Relaxed crystal structures

Ba2(SO4)2·H2O (P3121), relaxed in r2SCAN:
{"group": "P3_121", "cell": {"a": 7.509, "c": 13.783}, "sites": [["Ba", "3a", 0.4304, 0, "1/3"], ["Ba", "3b", 0.4443, 0, "5/6"], ["S", "6c", 0.4371, -0.0005, 0.5839], ["O", "6c", 0.3944, 0.1371, 0.5239], ["O", "6c", 0.4866, 0.8749, 0.518], ["O", "6c", 0.2549, 0.865, 0.6444], ["O", "6c", 0.6104, 0.1206, 0.6508], ["O", "3a", 0.061, 0, "1/3"], ["H", "6c", 0.0313, 0.1, 0.3619]]}

Ba2Al(PO4)2(OH) (P21/m), relaxed in r2SCAN:
{"group": "P2_1/m", "cell": {"a": 7.719, "b": 5.812, "c": 9.064, "beta": 114.84}, "sites": [["Ba", "2e", 0.32, 0.75, 0.4235], ["Ba", "2e", 0.2674, 0.25, 0.7518], ["Al", "2a", 0, 0, 0], ["P", "2e", 0.5765, 0.75, 0.8344], ["P", "2e", 0.9585, 0.75, 0.6778], ["O", "4f", 0.5315, 0.9646, 0.7274], ["O", "2e", 0.4727, 0.75, 0.944], ["O", "2e", 0.8053, 0.75, 0.9507], ["O", "2e", 0.7508, 0.75, 0.5521], ["O", "2e", 0.0951, 0.75, 0.5967], ["O", "4f", 0.9926, 0.9683, 0.7881], ["O", "2e", 0.1625, 0.75, 0.0699], ["H", "2e", 0.2681, 0.75, 0.0383]]}

Ba2(SO4)2·H2O (P21), relaxed in r2SCAN:
{"group": "P2_1", "cell": {"a": 8.769, "b": 5.536, "c": 9.208, "beta": 114.78}, "sites": [["Ba", "2a", 0.2021, 0.2583, 0.2096], ["Ba", "2a", 0.7665, 0.25, 0.3801], ["S", "2a", 0.9525, 0.7542, 0.2091], ["S", "2a", 0.5051, 0.7518, 0.3397], ["O", "2a", 0.7738, 0.7548, 0.1018], ["O", "2a", 0.0535, 0.7536, 0.113], ["O", "2a", 0.0003, 0.9703, 0.3154], ["O", "2a", -0.0008, 0.5375, 0.3152], ["O", "2a", 0.394, 0.7411, 0.4226], ["O", "2a", 0.6851, 0.7485, 0.4546], ["O", "2a", 0.4725, 0.9763, 0.2441], ["O", "2a", 0.4734, 0.5372, 0.2338], ["O", "2a", 0.6807, 0.261, 0.0683], ["H", "2a", 0.6501, 0.4181, 0.0191], ["H", "2a", 0.6231, 0.1471, 0.9828]]}

Ba2(SO4)2·H2O (P1), relaxed in r2SCAN:
{"group": "P1", "cell": {"a": 7.616, "b": 13.153, "c": 6.883, "alpha": 90.01, "beta": 89.82, "gamma": 90.02}, "sites": [["Ba", "1a", 0.4515, 0, 0], ["Ba", "1a", 0.7787, 0.2278, 0.6729], ["Ba", "1a", 0.7809, 0.7701, 0.3289], ["Ba", "1a", 0.9735, 0.5004, 0.0041], ["Ba", "1a", 0.2807, 0.7241, 0.662], ["Ba", "1a", 0.2842, 0.2732, 0.34], ["S", "1a", 0.4475, 0.001, 0.4942], ["S", "1a", 0.7808, 0.2274, 0.1684], ["S", "1a", 0.78, 0.7699, 0.8259], ["S", "1a", 0.9634, 0.4981, 0.5041], ["S", "1a", 0.2871, 0.7187, 0.1605], ["S", "1a", 0.2886, 0.279, 0.8373], ["O", "1a", 0.341, 0.0662, 0.3648], ["O", "1a", 0.5697, 0.9415, 0.3717], ["O", "1a", 0.33, 0.9312, 0.6049], ["O", "1a", 0.5436, 0.0643, 0.6351], ["O", "1a", 0.7301, 0.1402, 0.0454], ["O", "1a", 0.8155, 0.3153, 0.0399], ["O", "1a", 0.9413, 0.2014, 0.2808], ["O", "1a", 0.6396, 0.2525, 0.3085], ["O", "1a", 0.9357, 0.7887, 0.7023], ["O", "1a", 0.6316, 0.7437, 0.697], ["O", "1a", 0.7376, 0.8628, 0.9397], ["O", "1a", 0.8139, 0.686, 0.9636], ["O", "1a", 0.853, 0.5635, 0.38], ["O", "1a", 0.0747, 0.4354, 0.3733], ["O", "1a", 0.855, 0.4327, 0.6311], ["O", "1a", 0.0769, 0.5604, 0.6323], ["O", "1a", 0.2562, 0.6314, 0.0289], ["O", "1a", 0.3153, 0.8096, 0.0366], ["O", "1a", 0.4411, 0.701, 0.2863], ["O", "1a", 0.1335, 0.7334, 0.2896], ["O", "1a", 0.436, 0.305, 0.7057], ["O", "1a", 0.1381, 0.2479, 0.7145], ["O", "1a", 0.2402, 0.3664, 0.9617], ["O", "1a", 0.3399, 0.1954, 0.9693], ["O", "1a", 0.0908, 0.0296, 0.0457], ["O", "1a", 0.9113, 0.0284, 0.7144], ["O", "1a", 1.0012, 0.9389, 0.3799], ["H", "1a", 0.0315, 0.0258, 0.9184], ["H", "1a", 0.0565, 0.0954, 0.0971], ["H", "1a", 0.9469, 1.0018, 0.5858], ["H", "1a", 0.8324, 0.9767, 0.7645], ["H", "1a", 0.0239, 0.9712, 0.2528], ["H", "1a", 0.1175, 0.9252, 0.4306]]}

Ba2(SO4)2·H2O (P31), relaxed in r2SCAN:
{"group": "P3_1", "cell": {"a": 7.38, "c": 13.776}, "sites": [["Ba", "3a", 0.4068, -0.0167, 0.3333], ["Ba", "3a", 0.4299, 0.0159, 0.8302], ["S", "3a", 0.4364, 0.9975, 0.5816], ["S", "3a", 0.4057, 0.0033, 0.0811], ["O", "3a", 0.4031, 0.1455, 0.5228], ["O", "3a", 0.476, 0.8648, 0.5143], ["O", "3a", 0.2493, 0.8654, 0.6419], ["O", "3a", 0.6159, 0.1117, 0.6482], ["O", "3a", 0.2152, 0.8732, 0.1403], ["O", "3a", 0.5822, 0.1144, 0.1491], ["O", "3a", 0.3782, 0.1535, 0.0206], ["O", "3a", 0.4439, 0.8689, 0.0145], ["O", "3a", 0.0099, -0.0665, 0.4019], ["H", "3a", 0.0565, 0.0686, 0.433], ["H", "3a", 0.9052, 0.9204, 0.3553]]}

Ba2(SO4)2·H2O (P21/m), relaxed in r2SCAN:
{"group": "P2_1/m", "cell": {"a": 8.858, "b": 5.537, "c": 9.414, "beta": 116.94}, "sites": [["Ba", "2e", 0.2603, 0.75, 0.3768], ["Ba", "2e", 0.3, 0.25, 0.7856], ["S", "2e", 0.552, 0.75, 0.799], ["S", "2e", 0.9974, 0.75, 0.6519], ["O", "4f", 0.5112, 0.9669, 0.6942], ["O", "2e", 0.4405, 0.75, 0.8798], ["O", "2e", 0.7281, 0.75, 0.9202], ["O", "2e", 0.8118, 0.75, 0.5433], ["O", "2e", 0.0966, 0.75, 0.5621], ["O", "4f", 1.0375, 0.968, 0.7533], ["O", "2e", 0.0974, 0.75, 0.0636], ["H", "2e", -0.0252, 0.75, 0.0146], ["H", "2e", 0.1215, 0.75, -0.0264]]}

Ba2(SO4)2·H2O (P31), relaxed in HSEsol:
{"group": "P3_1", "cell": {"a": 7.329, "c": 13.637}, "sites": [["Ba", "3a", 0.4064, -0.0167, 0.3333], ["Ba", "3a", 0.433, 0.0162, 0.8301], ["S", "3a", 0.4379, 0.9969, 0.5816], ["S", "3a", 0.4093, 0.0045, 0.0806], ["O", "3a", 0.4072, 0.1462, 0.522], ["O", "3a", 0.4742, 0.8616, 0.5142], ["O", "3a", 0.2505, 0.8678, 0.6427], ["O", "3a", 0.6182, 0.1099, 0.6482], ["O", "3a", 0.217, 0.8756, 0.1392], ["O", "3a", 0.585, 0.1125, 0.1497], ["O", "3a", 0.3856, 0.1571, 0.0199], ["O", "3a", 0.4465, 0.8694, 0.0136], ["O", "3a", 0.0138, -0.0612, 0.3986], ["H", "3a", 0.0558, 0.0746, 0.4292], ["H", "3a", 0.9027, 0.916, 0.3529]]}
